Relaxed point defects in CdZnSn2As4 (I-4)

Each is one defect in a periodic cell, named by the atoms that it adds and removes. Nearby atoms may have rearranged, and its site needn't be the most stable one. Unless it was free, the lattice is the bulk crystal's, which may come from another functional.

One Zn vacancy (As32Cd8Sn16Zn7), relaxed in r2SCAN+rVV10:
63
Lattice="-11.9362 0 0 0 -11.9362 0 17.9043 17.9043 11.8743" pbc="T T T"
Sn -2.943 -9.013 0.04
Sn -8.993 -8.891 0.04
Cd -5.964 -5.964 0.001
Cd -5.972 -0.004 0.001
Cd 0.08 -6.073 0.108
Cd -0.08 0.105 0.108
As -4.529 -7.536 1.534
As -7.409 -4.399 1.545
As -1.424 -4.425 1.544
As -4.527 -1.569 1.545
As 1.424 -1.543 1.544
As -7.407 1.568 1.534
As 1.341 -7.71 1.743
As -1.341 1.742 1.743
Sn 2.939 -5.998 2.927
Sn -2.939 0.03 2.927
Sn -2.952 -6.013 3.003
Zn -5.968 -2.984 2.969
Zn 0 -2.984 2.969
Sn 2.952 0.044 3.003
Zn -5.968 2.984 2.962
As 1.24 1.641 4.19
As -1.24 4.327 4.19
As -4.551 -4.426 4.389
As 1.416 -4.422 4.398
As -1.416 -1.547 4.398
As 4.551 -1.542 4.389
As -4.526 1.56 4.385
As 4.526 4.408 4.385
Cd 2.879 2.904 5.821
Cd -2.879 3.064 5.821
Cd -2.988 -2.98 5.933
Cd 2.988 -2.988 5.933
Sn 0.061 0.038 5.891
Sn 5.974 0.019 5.934
Sn -0.061 5.931 5.891
Sn 5.962 5.949 5.934
As 10.384 1.427 7.435
As 1.552 4.541 7.435
As 4.383 1.442 7.455
As 7.553 4.526 7.455
As 4.417 7.381 7.487
As 10.374 7.384 7.484
As 1.562 10.52 7.484
As 7.519 10.523 7.487
Sn 5.968 2.984 8.904
Sn 11.936 2.984 8.876
Zn 2.975 5.942 8.892
Zn 8.928 5.976 8.912
Sn 5.968 8.952 8.927
Sn 11.936 8.952 8.906
Zn 3.009 11.928 8.912
Zn 8.962 11.962 8.892
As 10.367 4.534 10.318
As 13.506 7.388 10.324
As 10.366 10.516 10.324
As 13.506 13.37 10.318
As 4.425 4.569 10.35
As 7.525 7.399 10.367
As 4.411 10.505 10.367
As 7.511 13.336 10.35
Sn 8.935 14.926 11.87
Sn 14.938 14.915 11.87

One interstitial H atom (As24Cd6HSn12Zn6, charge +1), loosely relaxed in r2SCAN+rVV10:
49
Lattice="2.9841 -8.9522 -5.9371 2.9841 8.9522 -5.9371 8.9522 -2.9841 5.9371" pbc="T T T"
Zn 5.974 -3.009 -8.899
H 6.673 1.881 -8.276
As 7.385 -4.427 -7.475
As 10.557 -1.61 -7.459
As 4.545 -1.542 -7.527
As 4.496 4.46 -7.436
As 7.633 1.337 -7.266
Sn 5.971 -6 -5.95
Cd 8.94 -3.004 -5.924
Sn 5.91 -0.086 -5.865
As 7.534 -7.385 -4.391
As 4.478 -4.493 -4.438
As 10.395 -4.542 -4.384
As 7.526 -1.444 -4.367
As 13.48 -1.41 -4.422
As 4.414 1.429 -4.381
As 10.384 1.427 -4.384
As 7.492 4.589 -4.367
As 4.406 7.376 -4.389
Zn 2.704 -5.588 -3.258
Sn 6.072 -9.066 -3.016
Zn 8.97 -5.971 -2.971
Sn 11.919 -2.95 -2.962
Zn 2.967 0 -2.986
Zn 8.936 0.018 -2.975
Sn 5.972 2.987 -2.954
Sn 11.91 3.018 -2.954
Sn 5.975 -2.969 -2.922
As 10.372 -7.398 -1.552
As 7.564 -4.526 -1.56
As 4.398 -1.404 -1.552
As 10.353 -1.412 -1.555
As 1.56 1.434 -1.571
As 7.545 1.446 -1.548
As 10.37 4.556 -1.527
Sn 8.936 -8.931 -0.017
Cd 11.932 -5.938 -0.031
Sn 2.995 -2.952 -0.005
Sn 8.959 -2.968 0.004
Cd 0.029 0.012 -0.004
Cd 5.982 0.012 -0.01
Cd 11.906 -0.024 0.016
Sn 8.955 2.996 0.008
Cd 6.035 -5.828 0.079
As 10.497 -4.406 1.539
As 7.399 -1.56 1.537
As 10.503 1.571 1.544
Zn 6.006 -2.985 2.968
Sn 8.946 0.008 2.961

One interstitial H atom (As24Cd6HSn12Zn6, charge -1), loosely relaxed in r2SCAN+rVV10:
49
Lattice="2.9841 -8.9522 -5.9371 2.9841 8.9522 -5.9371 8.9522 -2.9841 5.9371" pbc="T T T"
Zn 5.943 -2.941 -8.952
Zn 5.976 2.947 -8.818
As 7.359 -4.35 -7.563
As 10.464 -1.563 -7.497
As 7.367 1.445 -7.493
As 4.536 4.392 -7.455
As 4.55 -1.586 -7.43
Sn 5.971 -5.898 -5.994
Sn 11.939 -0.087 -5.954
Cd 3 -3.043 -5.881
Cd 8.946 -3.01 -5.94
Sn 5.962 -0.013 -5.894
Cd 8.87 2.905 -5.945
Cd 2.966 2.962 -5.903
Sn 5.921 5.942 -5.872
Cd 3.006 8.893 -5.891
H 8.832 -6.064 -5.774
As 8.035 -6.961 -4.846
As 7.519 -1.451 -4.368
As 13.538 -1.412 -4.373
As 4.387 1.388 -4.351
As 10.418 1.387 -4.434
As 7.515 4.508 -4.378
As 4.437 -4.607 -4.328
As 10.456 -4.484 -4.342
As 4.457 7.402 -4.325
Sn 6.144 -8.774 -3.139
Zn 9.016 -0.026 -3.01
Zn 9.038 -5.885 -2.884
Sn 5.981 -3.012 -2.931
Sn 12.016 -2.964 -2.925
Zn 2.973 -0.014 -2.911
Sn 11.922 2.945 -2.948
Sn 5.952 2.961 -2.944
Zn 8.897 5.924 -2.892
As 7.598 1.39 -1.608
As 10.375 -7.429 -1.51
As 7.516 -4.575 -1.487
As 4.379 -1.492 -1.512
As 10.374 -1.463 -1.527
As 1.547 1.43 -1.515
As 10.371 4.508 -1.521
Cd 6.069 -0.134 -0.065
Sn 8.963 -3.022 0.038
Sn 8.927 2.965 0.015
As 10.517 -4.441 1.586
As 7.398 -1.639 1.605
As 10.479 1.559 1.554
Sn 8.94 -0.011 2.98

One interstitial H atom (As24Cd6HSn12Zn6, atomic moments summing to 0.6 μB), loosely relaxed in r2SCAN+rVV10:
49
Lattice="2.9841 -8.9522 -5.9371 2.9841 8.9522 -5.9371 8.9522 -2.9841 5.9371" pbc="T T T"
Zn 5.961 -2.939 -8.906
As 7.356 -4.374 -7.481
As 4.549 -1.523 -7.495
As 7.391 1.553 -7.493
As 4.58 4.42 -7.512
As 10.479 -1.554 -7.44
Cd 3.022 -3.002 -5.961
Cd 3.001 8.917 -5.954
Sn 5.985 -5.975 -5.94
Cd 8.977 -3.061 -5.89
Sn 5.995 -0.018 -5.944
Cd 3.092 3.012 -5.889
As 7.548 -7.396 -4.405
As 4.439 -4.556 -4.396
As 10.456 -4.559 -4.359
As 7.531 -1.449 -4.409
As 13.511 -1.427 -4.414
As 4.447 1.39 -4.385
As 10.406 1.411 -4.414
As 7.527 4.546 -4.408
As 4.439 7.389 -4.39
Zn 8.862 0.072 -3.059
Sn 5.986 -8.945 -2.963
Zn 2.998 -5.98 -3.007
Zn 8.988 -5.973 -2.999
Sn 5.974 -2.981 -2.963
Zn 2.976 -0.01 -2.985
Sn 5.927 3.043 -2.974
Sn 11.92 -2.894 -2.905
Zn 8.882 5.956 -2.909
As 10.386 -7.407 -1.561
As 7.546 -4.555 -1.575
As 4.413 -1.421 -1.554
As 7.486 1.496 -1.58
As 10.373 4.522 -1.555
As 1.575 1.426 -1.549
As 9.99 -1.062 -1.19
H 9.105 -0.241 -0.277
Sn 8.981 -8.961 -0.013
Cd 5.979 -5.977 -0.017
Sn 3.004 -2.979 -0.009
Cd 6.012 -0.018 -0.001
Sn 8.982 2.968 0.001
Sn 8.858 -3.03 0.083
As 10.517 -4.428 1.525
As 7.333 -1.601 1.636
As 10.544 1.585 1.579
Sn 8.957 -5.979 2.963
Sn 8.966 -0.01 2.964
